Relaxed structures from a DFT study of the etch step (*N)2(*NH)Sn(NH2) + HF(g) → (*N)2(*NH)SnF + NH3(g) (HF replacing NH2; Sn in place of the reacting Si atom) on β-Si3N4(0001) with 6.0 NH2 and 6.0 NH per nm²

They can include metastable forms, forms that only their symmetry keeps from distorting, and reference structures, such as a clean host or a free molecule. Many lattices were held, and may come from another functional. Learned potentials proposed many of the starting structures, and made any amorphous part.

A slab (1 F, 46 H, 69 N, 44 Si and 1 Sn atoms), relaxed in r2SCAN+rVV10 with the first 60 atoms held:
161
Lattice="13.1581 0 0 -6.5791 11.3953 0 0 0 25" pbc="T T F"
H 10.907 0.976 6
H 6.859 1.361 6
H 1.971 1.461 6
H 4.328 4.775 6
H 0.28 5.159 6
H 8.55 5.26 6
H -2.251 8.573 6
H 6.859 8.958 6
H 1.971 9.058 6
H 4.546 1.866 6.36
H -0.657 2.727 6.36
H 9.269 3.005 6.359
H -2.033 5.664 6.36
H 5.922 6.525 6.36
H 2.689 6.803 6.359
H 4.546 9.463 6.36
H -0.657 10.323 6.36
H -3.89 10.602 6.359
N 8.772 0 7.197
Si 10.487 0.212 7.197
Si 7.731 1.379 7.197
Si 1.52 2.207 7.197
N -0.203 2.392 7.197
N 4.609 2.426 7.197
N 8.752 2.779 7.197
N 2.193 3.798 7.197
Si 3.908 4.011 7.197
Si 1.152 5.177 7.197
Si 8.099 6.006 7.197
N -1.97 6.225 7.197
N 6.376 6.191 7.197
N 2.173 6.577 7.197
N -4.386 7.597 7.197
Si -2.672 7.809 7.197
Si 7.731 8.975 7.197
Si 1.52 9.804 7.197
N -0.203 9.989 7.197
N 4.609 10.023 7.197
N -4.406 10.375 7.197
N 4.386 0 8.649
N 10.985 1.02 8.649
N 1.97 1.372 8.649
N 6.783 1.406 8.649
Si 5.059 1.591 8.649
Si -1.152 2.42 8.649
Si 9.251 3.586 8.649
N -2.193 3.799 8.649
N 4.406 4.818 8.649
N 0.203 5.205 8.649
N 8.549 5.171 8.649
Si -1.52 5.389 8.649
Si 5.427 6.218 8.649
Si 2.672 7.384 8.649
N 4.386 7.597 8.649
N -2.173 8.617 8.649
N 1.97 8.969 8.649
N 6.782 9.003 8.649
Si 5.059 9.188 8.649
Si -1.152 10.017 8.649
Si -3.908 11.183 8.649
N 8.764 0.017 10.123
Si 10.486 0.211 10.104
Si 7.729 1.404 10.106
Si 1.501 2.204 10.094
N -0.225 2.401 10.11
N 4.612 2.415 10.095
N 8.75 2.805 10.099
Si 3.916 4.006 10.115
Si 1.157 5.191 10.124
Si 8.083 6 10.101
N -1.947 6.212 10.099
N 6.362 6.201 10.089
N 2.184 6.595 10.1
N 8.774 7.582 10.133
Si -2.663 7.79 10.099
Si 7.74 8.967 10.094
Si 1.514 9.819 10.092
N -0.209 9.979 10.087
N 4.617 10.021 10.091
N -4.359 10.326 10.063
N 2.194 3.797 10.164
N 1.985 1.273 11.432
Si 5.049 1.565 11.541
Si 2.674 7.432 11.544
N 1.971 9.006 11.545
Si -1.14 9.98 11.545
Si -3.872 11.139 11.501
N 10.964 1.014 11.558
N 6.776 1.436 11.565
Si -1.176 2.411 11.58
Si 9.245 3.617 11.558
N -2.198 3.812 11.643
N 4.438 4.81 11.57
N 0.237 5.228 11.597
N 8.522 5.185 11.562
Si -1.486 5.388 11.567
Si 5.421 6.231 11.55
N 4.395 7.622 11.64
N -2.166 8.594 11.553
N 6.806 9.049 11.557
Si 5.081 9.212 11.556
N -2.166 11.358 11.625
N 4.419 2.4 12.91
N 8.742 2.747 12.942
N -2.035 6.251 12.939
N 6.434 6.284 12.924
N 2.151 6.623 12.942
N -0.149 9.99 12.936
N 4.569 10.078 12.94
Si 10.469 0.252 13.039
Si 7.721 1.381 13.016
N -0.29 2.372 13.03
Si 8.123 6.045 13.013
Si -2.674 7.828 13.019
Si 7.731 9.003 13.023
Si 1.548 9.812 13.018
N -4.39 10.378 12.956
Si 3.965 4.068 13.074
Si 1.153 5.247 13.102
N 8.754 0.012 13.173
Sn 1.683 2.077 13.245
N -4.381 7.637 13.182
N 2.286 3.989 13.359
H 9.505 2.674 13.619
H -2.476 5.62 13.61
H 6.107 6.99 13.585
H 4.189 9.44 13.638
H -3.601 10.265 13.597
H -0.546 10.606 13.642
H -0.642 3.043 13.706
H 2.831 6.719 13.69
H 4.768 1.96 13.758
N 6.712 1.405 14.44
N 8.677 5.212 14.419
N -2.231 8.735 14.428
N 6.734 8.943 14.432
N 10.807 1.121 14.484
H 8.408 4.245 14.536
N 4.674 4.67 14.512
H 5.55 5.17 14.474
N 0.213 5.282 14.523
N 2.095 9.01 14.451
H -0.647 5.802 14.574
H -1.24 8.857 14.59
H 6.076 9.696 14.579
H 1.679 8.118 14.683
H 11.727 1.423 14.767
H 6.416 2.326 14.752
H 1.841 0.246 15.073
N 1.924 1.258 15.132
H 7.129 0.921 15.226
H 0.286 4.55 15.217
H 4.054 5.011 15.232
H 10.236 0.87 15.279
H 8.618 5.727 15.287
H -2.687 8.401 15.269
H 7.218 8.7 15.286
H 2.139 9.61 15.265
H 2.842 1.47 15.514
H 0.82 1.964 15.83
F 0.031 2.53 16.138

A slab (1 F, 46 H, 69 N, 44 Si and 1 Sn atoms), relaxed in r2SCAN+rVV10 with the first 60 atoms held:
161
Lattice="13.1581 0 0 -6.5791 11.3953 0 0 0 25" pbc="T T F"
H 10.907 0.976 6
H 6.859 1.361 6
H 1.971 1.461 6
H 4.328 4.775 6
H 0.28 5.159 6
H 8.55 5.26 6
H -2.251 8.573 6
H 6.859 8.958 6
H 1.971 9.058 6
H 4.546 1.866 6.36
H -0.657 2.727 6.36
H 9.269 3.005 6.359
H -2.033 5.664 6.36
H 5.922 6.525 6.36
H 2.689 6.803 6.359
H 4.546 9.463 6.36
H -0.657 10.323 6.36
H -3.89 10.602 6.359
N 8.772 0 7.197
Si 10.487 0.212 7.197
Si 7.731 1.379 7.197
Si 1.52 2.207 7.197
N -0.203 2.392 7.197
N 4.609 2.426 7.197
N 8.752 2.779 7.197
N 2.193 3.798 7.197
Si 3.908 4.011 7.197
Si 1.152 5.177 7.197
Si 8.099 6.006 7.197
N -1.97 6.225 7.197
N 6.376 6.191 7.197
N 2.173 6.577 7.197
N -4.386 7.597 7.197
Si -2.672 7.809 7.197
Si 7.731 8.975 7.197
Si 1.52 9.804 7.197
N -0.203 9.989 7.197
N 4.609 10.023 7.197
N -4.406 10.375 7.197
N 4.386 0 8.649
N 10.985 1.02 8.649
N 1.97 1.372 8.649
N 6.783 1.406 8.649
Si 5.059 1.591 8.649
Si -1.152 2.42 8.649
Si 9.251 3.586 8.649
N -2.193 3.799 8.649
N 4.406 4.818 8.649
N 0.203 5.205 8.649
N 8.549 5.171 8.649
Si -1.52 5.389 8.649
Si 5.427 6.218 8.649
Si 2.672 7.384 8.649
N 4.386 7.597 8.649
N -2.173 8.617 8.649
N 1.97 8.969 8.649
N 6.782 9.003 8.649
Si 5.059 9.188 8.649
Si -1.152 10.017 8.649
Si -3.908 11.183 8.649
N 8.768 0.002 10.114
Si 10.485 0.203 10.096
Si 7.739 1.389 10.097
Si 1.507 2.195 10.129
N -0.223 2.392 10.102
N 4.619 2.419 10.094
N 8.746 2.799 10.095
Si 3.908 4.01 10.112
Si 1.156 5.183 10.119
Si 8.081 6.005 10.098
N -1.946 6.216 10.099
N 6.362 6.202 10.089
N 2.178 6.591 10.094
N 8.776 7.587 10.134
Si -2.661 7.793 10.099
Si 7.743 8.974 10.093
Si 1.511 9.809 10.094
N -0.214 9.982 10.092
N 4.618 10.019 10.088
N -4.363 10.345 10.077
N 2.191 3.792 10.154
N 10.952 1.013 11.545
N 1.986 1.306 11.514
Si 5.081 1.587 11.538
Si -1.193 2.417 11.547
Si 9.236 3.616 11.549
Si 5.412 6.231 11.544
Si 2.671 7.411 11.543
N 1.966 8.989 11.545
N 6.799 9.035 11.548
Si 5.078 9.203 11.548
Si -3.887 11.165 11.524
N 6.803 1.394 11.556
N 10.944 3.818 11.619
N 4.396 4.843 11.553
N 0.234 5.219 11.591
N 8.513 5.182 11.56
Si -1.486 5.387 11.564
N 4.389 7.621 11.639
N -2.168 8.602 11.556
Si -1.144 9.993 11.552
N -2.169 11.38 11.671
N 4.624 2.505 12.892
N 8.746 2.74 12.941
N -2.031 6.248 12.944
N 6.423 6.27 12.924
N 2.159 6.575 12.931
N -0.14 9.991 12.939
N 4.581 10.07 12.933
Si 10.487 0.243 13.026
Si 7.745 1.361 13.005
N -0.316 2.42 12.974
Si 8.111 6.037 13.009
Si -2.681 7.823 13.011
Si 7.712 8.984 13.015
Si 1.559 9.799 13.015
N -4.413 10.361 12.96
Si 3.963 4.073 13.059
Si 1.166 5.187 13.086
N -4.387 7.626 13.179
N 2.196 11.391 13.176
N 2.289 3.917 13.348
Sn 1.589 2.018 13.419
H 9.513 2.68 13.615
H -2.497 5.618 13.599
H 6.092 6.971 13.59
H 4.202 9.434 13.633
H -3.622 10.182 13.582
H 5.064 2.142 13.727
H -0.766 2.949 13.71
H 2.843 6.67 13.675
H -0.525 10.603 13.652
H 3.899 0.536 14.212
N 8.673 5.204 14.416
N -2.24 8.747 14.42
N 6.715 8.91 14.427
N 2.098 8.982 14.442
N 10.868 1.1 14.477
N 6.761 1.379 14.462
H 8.402 4.237 14.526
N 4.606 4.703 14.527
H 5.491 5.189 14.512
N 0.245 5.258 14.528
H -0.645 5.731 14.552
H -1.243 8.853 14.564
H 6.087 9.688 14.578
N 3.136 0.994 14.705
H 11.835 1.265 14.734
H 1.689 8.08 14.653
H 6.596 2.306 14.847
H 7.169 0.811 15.195
H 0.318 4.499 15.19
H 3.954 5.109 15.182
H 2.613 0.332 15.27
H 10.335 0.781 15.276
H 3.515 1.714 15.316
F 0.836 1.803 15.306
H 8.589 5.718 15.283
H -2.671 8.379 15.261
H 7.228 8.693 15.273
H 2.139 9.565 15.268

A slab (1 F, 46 H, 69 N, 44 Si and 1 Sn atoms), relaxed in r2SCAN+rVV10 with the first 60 atoms held:
161
Lattice="13.1581 0 0 -6.5791 11.3953 0 0 0 25" pbc="T T F"
H 10.907 0.976 6
H 6.859 1.361 6
H 1.971 1.461 6
H 4.328 4.775 6
H 0.28 5.159 6
H 8.55 5.26 6
H -2.251 8.573 6
H 6.859 8.958 6
H 1.971 9.058 6
H 4.546 1.866 6.36
H -0.657 2.727 6.36
H 9.269 3.005 6.359
H -2.033 5.664 6.36
H 5.922 6.525 6.36
H 2.689 6.803 6.359
H 4.546 9.463 6.36
H -0.657 10.323 6.36
H -3.89 10.602 6.359
N 8.772 0 7.197
Si 10.487 0.212 7.197
Si 7.731 1.379 7.197
Si 1.52 2.207 7.197
N -0.203 2.392 7.197
N 4.609 2.426 7.197
N 8.752 2.779 7.197
N 2.193 3.798 7.197
Si 3.908 4.011 7.197
Si 1.152 5.177 7.197
Si 8.099 6.006 7.197
N -1.97 6.225 7.197
N 6.376 6.191 7.197
N 2.173 6.577 7.197
N -4.386 7.597 7.197
Si -2.672 7.809 7.197
Si 7.731 8.975 7.197
Si 1.52 9.804 7.197
N -0.203 9.989 7.197
N 4.609 10.023 7.197
N -4.406 10.375 7.197
N 4.386 0 8.649
N 10.985 1.02 8.649
N 1.97 1.372 8.649
N 6.783 1.406 8.649
Si 5.059 1.591 8.649
Si -1.152 2.42 8.649
Si 9.251 3.586 8.649
N -2.193 3.799 8.649
N 4.406 4.818 8.649
N 0.203 5.205 8.649
N 8.549 5.171 8.649
Si -1.52 5.389 8.649
Si 5.427 6.218 8.649
Si 2.672 7.384 8.649
N 4.386 7.597 8.649
N -2.173 8.617 8.649
N 1.97 8.969 8.649
N 6.782 9.003 8.649
Si 5.059 9.188 8.649
Si -1.152 10.017 8.649
Si -3.908 11.183 8.649
N 8.764 0.009 10.123
Si 10.485 0.203 10.099
Si 7.731 1.4 10.106
Si 1.499 2.207 10.094
N -0.226 2.406 10.107
N 4.619 2.412 10.102
N 8.748 2.804 10.095
Si 3.919 4 10.116
Si 1.159 5.191 10.118
Si 8.082 6.004 10.099
N -1.942 6.224 10.094
N 6.36 6.194 10.091
N 2.185 6.591 10.098
N 8.775 7.585 10.132
Si -2.664 7.799 10.099
Si 7.741 8.969 10.096
Si 1.511 9.812 10.095
N -0.212 9.982 10.089
N 4.617 10.016 10.09
N -4.359 10.333 10.069
N 2.194 3.796 10.165
N 1.971 1.277 11.445
N 10.971 1.009 11.548
Si 9.239 3.626 11.548
Si 2.679 7.418 11.548
N 1.962 8.986 11.547
Si -3.872 11.144 11.513
N 6.789 1.438 11.569
Si 5.063 1.58 11.565
Si -1.206 2.427 11.558
N -2.21 3.832 11.609
N 4.432 4.797 11.577
N 0.233 5.228 11.591
N 8.521 5.193 11.561
Si -1.493 5.401 11.558
Si 5.422 6.217 11.555
N 4.396 7.609 11.634
N -2.169 8.608 11.554
N 6.808 9.04 11.555
Si 5.085 9.198 11.552
Si -1.139 9.995 11.552
N -2.167 11.374 11.64
N 4.473 2.413 12.946
N 8.773 2.743 12.93
N -2.032 6.264 12.933
N 6.434 6.268 12.925
N -0.143 10.008 12.939
N 4.581 10.066 12.931
Si 10.482 0.237 13.024
Si 7.749 1.38 13.011
N -0.369 2.432 13.029
Si 8.121 6.05 13.013
N 2.189 6.58 12.95
Si -2.679 7.842 13.016
Si 7.72 9.009 13.032
Si 1.555 9.813 13.014
N -4.423 10.401 12.96
Si 3.956 4.052 13.077
Si 1.156 5.225 13.076
N 8.776 0.005 13.154
Sn 1.568 2.068 13.24
N -4.382 7.645 13.184
N 2.268 3.946 13.377
H 9.531 2.686 13.613
H -0.653 3.197 13.638
H -2.461 5.63 13.61
H 2.951 6.547 13.628
H 6.076 6.928 13.616
H 4.202 9.434 13.637
H -0.48 10.697 13.612
H -3.685 10.359 13.661
H 4.41 1.81 13.78
N 0.118 5.173 14.449
N 8.678 5.21 14.417
N -2.205 8.734 14.431
N 6.727 8.933 14.442
N 2.117 9.004 14.434
N 10.846 1.089 14.482
N 6.805 1.33 14.45
H 8.397 4.244 14.52
N 4.529 4.898 14.461
H -1.205 8.857 14.541
H 6.165 2.087 14.649
H 5.512 5.095 14.572
H -0.592 5.883 14.557
H 1.798 8.058 14.596
H 6.111 9.721 14.593
H 11.807 1.333 14.672
F 1.492 1.29 15.03
H -2.278 10.979 15.147
H 10.389 0.699 15.297
H 7.345 1.095 15.273
H 4.078 4.637 15.328
H 0.572 4.94 15.321
H 8.591 5.72 15.286
H -2.615 8.361 15.28
H 7.256 8.737 15.283
H 2.07 9.562 15.276
N 4.104 0.546 15.418
H 3.141 0.586 15.74
H 4.716 0.759 16.197

A slab (1 F, 46 H, 69 N, 44 Si and 1 Sn atoms), relaxed in r2SCAN+rVV10 with the first 60 atoms held:
161
Lattice="13.1581 0 0 -6.5791 11.3953 0 0 0 25" pbc="T T F"
H 10.907 0.976 6
H 6.859 1.361 6
H 1.971 1.461 6
H 4.328 4.775 6
H 0.28 5.159 6
H 8.55 5.26 6
H -2.251 8.573 6
H 6.859 8.958 6
H 1.971 9.058 6
H 4.546 1.866 6.36
H -0.657 2.727 6.36
H 9.269 3.005 6.359
H -2.033 5.664 6.36
H 5.922 6.525 6.36
H 2.689 6.803 6.359
H 4.546 9.463 6.36
H -0.657 10.323 6.36
H -3.89 10.602 6.359
N 8.772 0 7.197
Si 10.487 0.212 7.197
Si 7.731 1.379 7.197
Si 1.52 2.207 7.197
N -0.203 2.392 7.197
N 4.609 2.426 7.197
N 8.752 2.779 7.197
N 2.193 3.798 7.197
Si 3.908 4.011 7.197
Si 1.152 5.177 7.197
Si 8.099 6.006 7.197
N -1.97 6.225 7.197
N 6.376 6.191 7.197
N 2.173 6.577 7.197
N -4.386 7.597 7.197
Si -2.672 7.809 7.197
Si 7.731 8.975 7.197
Si 1.52 9.804 7.197
N -0.203 9.989 7.197
N 4.609 10.023 7.197
N -4.406 10.375 7.197
N 4.386 0 8.649
N 10.985 1.02 8.649
N 1.97 1.372 8.649
N 6.783 1.406 8.649
Si 5.059 1.591 8.649
Si -1.152 2.42 8.649
Si 9.251 3.586 8.649
N -2.193 3.799 8.649
N 4.406 4.818 8.649
N 0.203 5.205 8.649
N 8.549 5.171 8.649
Si -1.52 5.389 8.649
Si 5.427 6.218 8.649
Si 2.672 7.384 8.649
N 4.386 7.597 8.649
N -2.173 8.617 8.649
N 1.97 8.969 8.649
N 6.782 9.003 8.649
Si 5.059 9.188 8.649
Si -1.152 10.017 8.649
Si -3.908 11.183 8.649
N 8.765 0.014 10.12
Si 10.486 0.208 10.102
Si 7.728 1.402 10.113
Si 1.498 2.203 10.091
N -0.225 2.404 10.11
N 4.613 2.414 10.1
N 8.751 2.803 10.097
Si 3.917 4.003 10.113
Si 1.16 5.192 10.118
Si 8.084 6.002 10.099
N -1.947 6.216 10.095
N 6.362 6.198 10.088
N 2.185 6.594 10.101
N 8.773 7.584 10.131
Si -2.666 7.795 10.1
Si 7.739 8.968 10.094
Si 1.512 9.818 10.095
N -0.212 9.983 10.091
N 4.617 10.019 10.091
N -4.358 10.326 10.062
N 2.193 3.795 10.169
N 1.973 1.267 11.43
Si 5.422 6.229 11.548
Si 2.675 7.433 11.549
N 1.956 8.998 11.55
Si -1.148 9.985 11.548
Si -3.871 11.136 11.502
N 10.977 1.008 11.556
N 6.782 1.441 11.574
Si 5.058 1.573 11.555
Si -1.18 2.412 11.579
Si 9.247 3.619 11.551
N -2.195 3.815 11.629
N 4.429 4.811 11.568
N 0.236 5.231 11.592
N 8.53 5.189 11.558
Si -1.492 5.391 11.558
N 4.395 7.619 11.638
N -2.172 8.597 11.555
N 6.806 9.049 11.558
Si 5.082 9.209 11.557
N -2.168 11.368 11.627
N 4.41 2.408 12.922
N 8.758 2.757 12.935
N -2.028 6.251 12.931
N 6.439 6.268 12.915
N -0.161 9.989 12.942
N 4.563 10.073 12.939
Si 10.451 0.244 13.027
Si 7.729 1.401 13.044
N -0.31 2.405 13.048
Si 8.126 6.04 13.012
N 2.18 6.611 12.957
Si -2.673 7.826 13.025
Si 7.733 8.998 13.024
Si 1.536 9.821 13.019
N -4.393 10.377 12.954
N 8.746 0.013 13.138
Si 3.963 4.077 13.069
Si 1.156 5.25 13.076
Sn 1.666 2.082 13.226
N -4.381 7.633 13.183
N 2.279 3.989 13.384
H 9.515 2.695 13.618
H -0.583 3.195 13.633
H -2.452 5.619 13.611
H 2.936 6.589 13.64
H 6.083 6.927 13.607
H 4.153 9.438 13.625
H -3.613 10.299 13.614
H -0.623 10.485 13.698
H 4.63 1.914 13.786
N 8.672 5.211 14.423
N -2.235 8.696 14.441
N 6.738 8.949 14.431
N 2.103 9.032 14.449
N 10.802 1.11 14.467
N 6.904 1.585 14.533
N 4.586 4.868 14.459
H 5.567 5.086 14.542
N 0.118 5.191 14.455
H -0.6 5.898 14.537
H 8.419 4.242 14.555
H 1.771 8.096 14.636
H 6.03 9.658 14.564
H 11.73 1.44 14.675
H 6.488 2.497 14.681
H -1.267 8.853 14.677
H 6.281 0.895 14.934
H 1.468 0.226 14.998
N 2.008 1.09 15.032
H 3.341 0.748 15.238
F 4.364 0.5 15.349
H 10.225 0.918 15.274
H 4.158 4.609 15.336
H 0.61 5.055 15.329
H 8.642 5.736 15.286
H -2.798 8.537 15.263
H 7.186 8.676 15.294
H 2.065 9.614 15.276
H 1.65 1.655 15.799

A slab (1 F, 46 H, 69 N, 44 Si and 1 Sn atoms), relaxed in r2SCAN+rVV10 with the first 60 atoms held:
161
Lattice="13.1581 0 0 -6.5791 11.3953 0 0 0 25" pbc="T T F"
H 10.907 0.976 6
H 6.859 1.361 6
H 1.971 1.461 6
H 4.328 4.775 6
H 0.28 5.159 6
H 8.55 5.26 6
H -2.251 8.573 6
H 6.859 8.958 6
H 1.971 9.058 6
H 4.546 1.866 6.36
H -0.657 2.727 6.36
H 9.269 3.005 6.359
H -2.033 5.664 6.36
H 5.922 6.525 6.36
H 2.689 6.803 6.359
H 4.546 9.463 6.36
H -0.657 10.323 6.36
H -3.89 10.602 6.359
N 8.772 0 7.197
Si 10.487 0.212 7.197
Si 7.731 1.379 7.197
Si 1.52 2.207 7.197
N -0.203 2.392 7.197
N 4.609 2.426 7.197
N 8.752 2.779 7.197
N 2.193 3.798 7.197
Si 3.908 4.011 7.197
Si 1.152 5.177 7.197
Si 8.099 6.006 7.197
N -1.97 6.225 7.197
N 6.376 6.191 7.197
N 2.173 6.577 7.197
N -4.386 7.597 7.197
Si -2.672 7.809 7.197
Si 7.731 8.975 7.197
Si 1.52 9.804 7.197
N -0.203 9.989 7.197
N 4.609 10.023 7.197
N -4.406 10.375 7.197
N 4.386 0 8.649
N 10.985 1.02 8.649
N 1.97 1.372 8.649
N 6.783 1.406 8.649
Si 5.059 1.591 8.649
Si -1.152 2.42 8.649
Si 9.251 3.586 8.649
N -2.193 3.799 8.649
N 4.406 4.818 8.649
N 0.203 5.205 8.649
N 8.549 5.171 8.649
Si -1.52 5.389 8.649
Si 5.427 6.218 8.649
Si 2.672 7.384 8.649
N 4.386 7.597 8.649
N -2.173 8.617 8.649
N 1.97 8.969 8.649
N 6.782 9.003 8.649
Si 5.059 9.188 8.649
Si -1.152 10.017 8.649
Si -3.908 11.183 8.649
N 8.765 0.014 10.12
Si 10.486 0.208 10.102
Si 7.728 1.402 10.112
Si 1.498 2.203 10.09
N -0.225 2.403 10.11
N 4.614 2.415 10.1
N 8.751 2.803 10.097
Si 3.917 4.003 10.113
Si 1.16 5.192 10.119
Si 8.084 6.002 10.1
N -1.946 6.217 10.095
N 6.362 6.198 10.088
N 2.185 6.595 10.102
N 8.773 7.584 10.131
Si -2.665 7.795 10.1
Si 7.739 8.968 10.094
Si 1.512 9.818 10.094
N -0.212 9.981 10.091
N 4.617 10.019 10.091
N -4.359 10.326 10.062
N 2.193 3.795 10.169
N 1.974 1.267 11.429
Si 5.422 6.23 11.548
Si 2.674 7.434 11.549
Si -1.147 9.985 11.548
Si -3.871 11.136 11.502
N 10.976 1.007 11.556
N 6.782 1.441 11.574
Si 5.059 1.573 11.554
Si -1.18 2.412 11.579
Si 9.247 3.619 11.551
N -2.195 3.815 11.629
N 4.429 4.812 11.568
N 0.236 5.23 11.593
N 8.53 5.189 11.558
Si -1.492 5.39 11.558
N 4.395 7.62 11.637
N -2.172 8.596 11.556
N 1.956 8.999 11.55
N 6.807 9.049 11.558
Si 5.082 9.21 11.557
N -2.168 11.368 11.626
N 4.411 2.409 12.921
N 8.757 2.757 12.935
N -2.029 6.25 12.931
N 6.438 6.269 12.915
N -0.162 9.989 12.942
N 4.563 10.073 12.939
Si 10.451 0.243 13.027
Si 7.729 1.401 13.044
N -0.309 2.405 13.048
Si 8.125 6.04 13.012
N 2.179 6.611 12.957
Si -2.674 7.825 13.025
Si 7.733 8.998 13.025
Si 1.535 9.821 13.02
N -4.392 10.377 12.954
N 8.745 0.013 13.139
Si 3.964 4.077 13.069
Si 1.157 5.25 13.077
Sn 1.667 2.083 13.225
N -4.382 7.633 13.183
N 2.28 3.989 13.387
H 9.512 2.697 13.619
H -0.582 3.195 13.633
H -2.453 5.618 13.612
H 2.935 6.591 13.64
H 6.084 6.928 13.608
H 4.152 9.437 13.625
H -3.612 10.301 13.614
H -0.625 10.486 13.697
H 4.63 1.911 13.783
N 8.672 5.211 14.423
N -2.235 8.693 14.441
N 2.102 9.032 14.449
N 6.739 8.951 14.432
N 10.802 1.112 14.467
N 6.903 1.583 14.533
N 4.588 4.866 14.459
H 5.57 5.083 14.542
N 0.118 5.191 14.456
H -0.601 5.898 14.537
H 8.417 4.242 14.555
H 1.769 8.096 14.637
H 6.031 9.66 14.562
H 11.732 1.438 14.671
H 6.475 2.489 14.681
H -1.269 8.855 14.677
H 6.29 0.884 14.934
H 1.462 0.232 15.002
N 2.014 1.088 15.029
H 3.34 0.725 15.211
F 4.362 0.452 15.298
H 10.233 0.91 15.276
H 4.16 4.609 15.336
H 0.609 5.055 15.329
H 8.642 5.737 15.286
H -2.8 8.538 15.263
H 7.189 8.683 15.296
H 2.067 9.614 15.276
H 1.674 1.658 15.801

A slab (1 F, 46 H, 69 N, 44 Si and 1 Sn atoms), relaxed in r2SCAN+rVV10 with the first 60 atoms held:
161
Lattice="13.1581 0 0 -6.5791 11.3953 0 0 0 25" pbc="T T F"
H 10.907 0.976 6
H 6.859 1.361 6
H 1.971 1.461 6
H 4.328 4.775 6
H 0.28 5.159 6
H 8.55 5.26 6
H -2.251 8.573 6
H 6.859 8.958 6
H 1.971 9.058 6
H 4.546 1.866 6.36
H -0.657 2.727 6.36
H 9.269 3.005 6.359
H -2.033 5.664 6.36
H 5.922 6.525 6.36
H 2.689 6.803 6.359
H 4.546 9.463 6.36
H -0.657 10.323 6.36
H -3.89 10.602 6.359
N 8.772 0 7.197
Si 10.487 0.212 7.197
Si 7.731 1.379 7.197
Si 1.52 2.207 7.197
N -0.203 2.392 7.197
N 4.609 2.426 7.197
N 8.752 2.779 7.197
N 2.193 3.798 7.197
Si 3.908 4.011 7.197
Si 1.152 5.177 7.197
Si 8.099 6.006 7.197
N -1.97 6.225 7.197
N 6.376 6.191 7.197
N 2.173 6.577 7.197
N -4.386 7.597 7.197
Si -2.672 7.809 7.197
Si 7.731 8.975 7.197
Si 1.52 9.804 7.197
N -0.203 9.989 7.197
N 4.609 10.023 7.197
N -4.406 10.375 7.197
N 4.386 0 8.649
N 10.985 1.02 8.649
N 1.97 1.372 8.649
N 6.783 1.406 8.649
Si 5.059 1.591 8.649
Si -1.152 2.42 8.649
Si 9.251 3.586 8.649
N -2.193 3.799 8.649
N 4.406 4.818 8.649
N 0.203 5.205 8.649
N 8.549 5.171 8.649
Si -1.52 5.389 8.649
Si 5.427 6.218 8.649
Si 2.672 7.384 8.649
N 4.386 7.597 8.649
N -2.173 8.617 8.649
N 1.97 8.969 8.649
N 6.782 9.003 8.649
Si 5.059 9.188 8.649
Si -1.152 10.017 8.649
Si -3.908 11.183 8.649
N 8.765 0.014 10.126
Si 10.487 0.208 10.103
Si 7.729 1.403 10.109
Si 1.498 2.202 10.094
N -0.227 2.403 10.112
N 4.612 2.414 10.099
N 8.751 2.803 10.099
Si 3.915 4.004 10.113
Si 1.158 5.191 10.119
Si 8.085 6.002 10.1
N -1.95 6.215 10.096
N 6.365 6.2 10.086
N 2.185 6.593 10.1
N 8.774 7.584 10.133
Si -2.664 7.794 10.099
Si 7.74 8.968 10.095
Si 1.513 9.816 10.094
N -0.211 9.981 10.087
N 4.618 10.02 10.091
N -4.356 10.327 10.064
N 2.191 3.794 10.166
N 1.97 1.266 11.437
Si 5.424 6.23 11.545
Si 2.68 7.428 11.547
N 1.962 8.994 11.546
Si -1.14 9.985 11.548
Si -3.871 11.137 11.505
N 10.974 1.009 11.559
N 6.779 1.439 11.568
Si 5.054 1.574 11.554
Si -1.183 2.416 11.581
Si 9.239 3.615 11.559
N -2.203 3.815 11.635
N 4.43 4.816 11.562
N 0.23 5.234 11.59
N 8.527 5.187 11.56
Si -1.496 5.392 11.561
N 4.398 7.62 11.632
N -2.166 8.597 11.553
N 6.809 9.052 11.558
Si 5.084 9.208 11.556
N -2.166 11.367 11.632
N 4.424 2.419 12.917
N 8.74 2.744 12.943
N -2.03 6.252 12.938
N 6.438 6.276 12.912
N -0.153 9.992 12.94
N 4.565 10.069 12.938
Si 10.457 0.239 13.026
Si 7.716 1.379 13.027
Si 8.122 6.042 13.012
N 2.184 6.611 12.955
Si -2.673 7.829 13.019
Si 7.732 8.996 13.026
Si 1.543 9.809 13.016
N -4.381 10.37 12.959
N -0.316 2.415 13.051
Si 3.962 4.087 13.067
Si 1.159 5.249 13.07
N 8.752 0.007 13.161
Sn 1.66 2.085 13.236
N -4.379 7.632 13.183
N 2.276 3.988 13.352
H 9.494 2.685 13.63
H -0.579 3.215 13.627
H -2.46 5.62 13.615
H 2.942 6.57 13.636
H 6.075 6.92 13.612
H 4.161 9.43 13.625
H -3.58 10.233 13.584
H -0.512 10.666 13.616
H 4.603 1.941 13.796
N 6.733 1.305 14.441
N 8.666 5.207 14.422
N -2.234 8.738 14.424
N 6.737 8.944 14.432
N 2.114 9.015 14.441
N 10.82 1.116 14.466
H 8.373 4.246 14.542
N 4.574 4.884 14.459
H 5.568 5.065 14.5
N 0.126 5.185 14.454
H -0.588 5.894 14.546
H 11.766 1.433 14.614
H 1.8 8.072 14.62
H -1.251 8.929 14.568
H 6.054 9.676 14.569
H 6.184 2.079 14.79
H 1.959 0.197 14.968
N 2.04 1.205 15.083
H 7.143 0.813 15.222
H 10.367 0.783 15.306
H 4.254 4.427 15.307
H 0.629 5.044 15.321
H 8.594 5.729 15.285
H -2.675 8.418 15.277
H 7.204 8.69 15.292
H 2.085 9.583 15.277
H 3.302 1.694 15.617
H 1.301 1.492 15.722
F 4.183 2.125 15.933
